Relaxed point defects in Ni6Si2Ge (P-62c)

Each is one defect in a periodic cell, named by the atoms that it adds and removes. Nearby atoms may have rearranged, and its site needn't be the most stable one. Unless it was free, the lattice is the bulk crystal's, which may come from another functional.

One interstitial C atom (CGe2Ni12Si4), relaxed in r2SCAN with the lattice free:
19
Lattice="0.0001 -0.0003 5.6532 3.4426 5.4255 0.0002 -3.4019 5.4066 0.0003" pbc="T T T"
C -1.393 3.36 1.414
Si 0.393 3.651 1.414
Ni 2.527 4.061 1.414
Ni -1.637 5.235 1.414
Ni 2.416 6.926 1.414
Ge -0.169 7.142 1.414
Ni 1.236 2.005 2.837
Ni 0.815 5.455 2.845
Si -0.037 0.061 2.945
Ni 1.004 8.75 2.94
Ge -0.05 3.589 4.241
Ni 2.324 3.912 4.241
Ni -1.473 5.383 4.241
Ni 2.297 6.975 4.241
Si -0.14 7.183 4.241
Si -0.037 0.061 5.536
Ni 1.004 8.75 5.542
Ni 1.236 2.005 5.645
Ni 0.815 5.455 5.637
